Relaxed surfaces of CePt4Ga (Cmmm)

Miller indices refer to the conventional cell with roughly a = 5.4 Å, b = 9.1 Å, c = 4.3 Å. A slab's termination, or an adsorbate's site, needn't be the most stable one. Unless it was free, the lattice is the bulk crystal's, which may come from another functional.

A (010) slab (4 Ce, 4 Ga and 16 Pt atoms, net moment 2.6 μB), relaxed in RPBE:
24
Lattice="4.4994 0 0 0 11.2098 0 0 0 24.5027" pbc="T T F"
Ga 2.25 2.729 7.803
Ce 0 5.698 8.243
Pt 0 2.778 8.996
Pt 0 8.447 9.417
Pt 2.25 7.01 9.848
Pt 2.25 4.221 9.958
Pt 2.25 1.464 10.157
Pt 2.25 9.74 10.154
Pt 0 0.003 10.593
Pt 0 5.572 10.892
Ce 0 2.623 12.25
Ga 2.25 11.174 12.25
Ga 2.25 5.688 12.251
Ce 0 8.544 12.25
Pt 0 5.568 13.61
Pt 0 0.003 13.907
Pt 2.25 1.463 14.343
Pt 2.25 9.74 14.346
Pt 2.25 4.22 14.546
Pt 2.25 7.009 14.653
Pt 0 8.447 15.083
Pt 0 2.777 15.505
Ce 0 5.699 16.259
Ga 2.25 2.725 16.698

A (010) slab with C added as an adsorbate (1 C, 8 Ce, 8 Ga and 32 Pt atoms, net moment 5.8 μB), relaxed in RPBE with the first 28 atoms held:
49
Lattice="8.9987 0 0 0 11.2098 0 0 0 24.5027" pbc="T T F"
Ga 2.25 2.729 6.553
Ga 6.749 2.729 6.553
Ce 0 5.698 6.993
Ce 4.499 5.698 6.993
Pt 0 2.778 7.746
Pt 4.499 2.778 7.746
Pt 0 8.447 8.167
Pt 4.499 8.447 8.167
Pt 2.25 7.01 8.598
Pt 6.749 7.01 8.598
Pt 2.25 4.221 8.708
Pt 6.749 4.221 8.708
Pt 2.25 1.464 8.907
Pt 6.749 1.464 8.907
Pt 2.25 9.74 8.904
Pt 6.749 9.74 8.904
Pt 0 0.003 9.343
Pt 4.499 0.003 9.343
Pt 0 5.572 9.642
Pt 4.499 5.572 9.642
Ce 0 2.623 11
Ce 4.499 2.623 11
Ga 2.25 5.688 11.001
Ga 6.749 5.688 11.001
Ce 0 8.544 11
Ce 4.499 8.544 11
Ga 2.25 11.174 11
Ga 6.749 11.174 11
Pt 4.489 5.514 12.367
Pt 0.005 5.604 12.382
Pt 4.456 0.021 12.588
Pt 8.963 11.191 12.6
Pt 2.219 1.421 13.126
Pt 6.721 1.433 13.12
Pt 6.67 9.749 13.074
Pt 2.227 4.173 13.249
Pt 6.764 4.19 13.246
Pt 6.721 6.99 13.301
Pt 2.215 9.785 13.266
Pt 2.282 6.926 13.426
Pt 4.509 8.422 13.922
Pt 8.986 2.751 14.229
Pt 4.487 2.76 14.263
C 1.302 8.374 14.291
Pt 8.471 8.517 14.615
Ce 4.565 5.654 15.03
Ce 8.942 5.655 15.062
Ga 2.232 2.727 15.443
Ga 6.743 2.745 15.444

A (010) slab with CH3 added as an adsorbate (1 C, 8 Ce, 8 Ga, 3 H and 32 Pt atoms, net moment 5.2 μB), relaxed in RPBE with the first 28 atoms held:
52
Lattice="8.9987 0 0 0 11.2098 0 0 0 24.5027" pbc="T T F"
Ga 2.25 2.729 6.553
Ga 6.749 2.729 6.553
Ce 0 5.698 6.993
Ce 4.499 5.698 6.993
Pt 0 2.778 7.746
Pt 4.499 2.778 7.746
Pt 0 8.447 8.167
Pt 4.499 8.447 8.167
Pt 2.25 7.01 8.598
Pt 6.749 7.01 8.598
Pt 2.25 4.221 8.708
Pt 6.749 4.221 8.708
Pt 2.25 1.464 8.907
Pt 6.749 1.464 8.907
Pt 2.25 9.74 8.904
Pt 6.749 9.74 8.904
Pt 0 0.003 9.343
Pt 4.499 0.003 9.343
Pt 0 5.572 9.642
Pt 4.499 5.572 9.642
Ce 0 2.623 11
Ce 4.499 2.623 11
Ga 2.25 5.688 11.001
Ga 6.749 5.688 11.001
Ce 0 8.544 11
Ce 4.499 8.544 11
Ga 2.25 11.174 11
Ga 6.749 11.174 11
Pt 0.046 5.524 12.364
Pt 4.453 5.524 12.364
Pt 0.004 0.028 12.648
Pt 4.495 0.028 12.648
Pt 2.25 1.483 13.102
Pt 6.749 1.459 13.133
Pt 2.25 9.75 13.093
Pt 6.749 9.763 13.094
Pt 6.749 4.247 13.297
Pt 6.749 7.028 13.349
Pt 2.25 7.041 13.401
Pt 2.25 4.302 13.637
Pt 4.506 8.473 13.845
Pt 8.992 8.473 13.845
Pt 4.512 2.788 14.153
Pt 8.986 2.788 14.153
Ce 4.536 5.776 15.005
Ce 8.962 5.776 15.005
Ga 2.25 2.512 15.451
Ga 6.749 2.783 15.458
H 2.25 0.904 17.446
C 2.25 2.001 17.386
H 1.35 2.382 17.888
H 3.149 2.382 17.888

A (010) slab with CH3 added as an adsorbate (1 C, 8 Ce, 8 Ga, 3 H and 32 Pt atoms, net moment 5.3 μB), relaxed in RPBE with the first 28 atoms held:
52
Lattice="8.9987 0 0 0 11.2098 0 0 0 24.5027" pbc="T T F"
Ga 2.25 2.729 6.553
Ga 6.749 2.729 6.553
Ce 0 5.698 6.993
Ce 4.499 5.698 6.993
Pt 0 2.778 7.746
Pt 4.499 2.778 7.746
Pt 0 8.447 8.167
Pt 4.499 8.447 8.167
Pt 2.25 7.01 8.598
Pt 6.749 7.01 8.598
Pt 2.25 4.221 8.708
Pt 6.749 4.221 8.708
Pt 2.25 1.464 8.907
Pt 6.749 1.464 8.907
Pt 2.25 9.74 8.904
Pt 6.749 9.74 8.904
Pt 0 0.003 9.343
Pt 4.499 0.003 9.343
Pt 0 5.572 9.642
Pt 4.499 5.572 9.642
Ce 0 2.623 11
Ce 4.499 2.623 11
Ga 2.25 5.688 11.001
Ga 6.749 5.688 11.001
Ce 0 8.544 11
Ce 4.499 8.544 11
Ga 2.25 11.174 11
Ga 6.749 11.174 11
Pt 0.046 5.52 12.364
Pt 4.455 5.52 12.366
Pt 0.005 0.028 12.647
Pt 4.497 0.028 12.647
Pt 2.251 1.48 13.104
Pt 6.751 1.46 13.132
Pt 2.25 9.75 13.092
Pt 6.751 9.763 13.094
Pt 6.751 4.245 13.299
Pt 6.75 7.028 13.35
Pt 2.25 7.041 13.395
Pt 2.251 4.302 13.64
Pt 4.507 8.475 13.843
Pt 8.993 8.473 13.847
Pt 4.515 2.786 14.157
Pt 8.988 2.79 14.151
Ce 4.537 5.779 15.01
Ce 8.96 5.777 15.005
Ga 2.251 2.506 15.452
Ga 6.753 2.78 15.459
C 2.245 2.018 17.394
H 1.352 1.419 17.614
H 3.146 1.435 17.628
H 2.231 2.922 18.023

A (010) slab (8 Ce, 8 Ga and 32 Pt atoms, net moment 0.3 μB), relaxed in RPBE with the first 28 atoms held:
48
Lattice="8.9987 0 0 0 11.2098 0 0 0 24.5027" pbc="T T F"
Ga 2.25 2.729 6.553
Ga 6.749 2.729 6.553
Ce 0 5.698 6.993
Ce 4.499 5.698 6.993
Pt 0 2.778 7.746
Pt 4.499 2.778 7.746
Pt 0 8.447 8.167
Pt 4.499 8.447 8.167
Pt 2.25 7.01 8.598
Pt 6.749 7.01 8.598
Pt 2.25 4.221 8.708
Pt 6.749 4.221 8.708
Pt 2.25 1.464 8.907
Pt 6.749 1.464 8.907
Pt 2.25 9.74 8.904
Pt 6.749 9.74 8.904
Pt 0 0.003 9.343
Pt 4.499 0.003 9.343
Pt 0 5.572 9.642
Pt 4.499 5.572 9.642
Ce 0 2.623 11
Ce 4.499 2.623 11
Ga 2.25 5.688 11.001
Ga 6.749 5.688 11.001
Ce 0 8.544 11
Ce 4.499 8.544 11
Ga 2.25 11.174 11
Ga 6.749 11.174 11
Pt 0.002 5.559 12.361
Pt 4.498 5.562 12.361
Pt 0.001 0.005 12.657
Pt 4.499 0.005 12.656
Pt 2.25 1.462 13.097
Pt 6.749 1.458 13.102
Pt 2.25 9.742 13.094
Pt 6.749 9.744 13.097
Pt 2.25 4.223 13.311
Pt 6.749 4.218 13.295
Pt 2.25 7.011 13.392
Pt 6.749 7.008 13.389
Pt 0 8.444 13.834
Pt 4.5 8.443 13.833
Pt 0 2.782 14.246
Pt 4.499 2.78 14.247
Ce 0 5.716 15.009
Ce 4.5 5.714 15.01
Ga 2.249 2.701 15.444
Ga 6.75 2.709 15.44
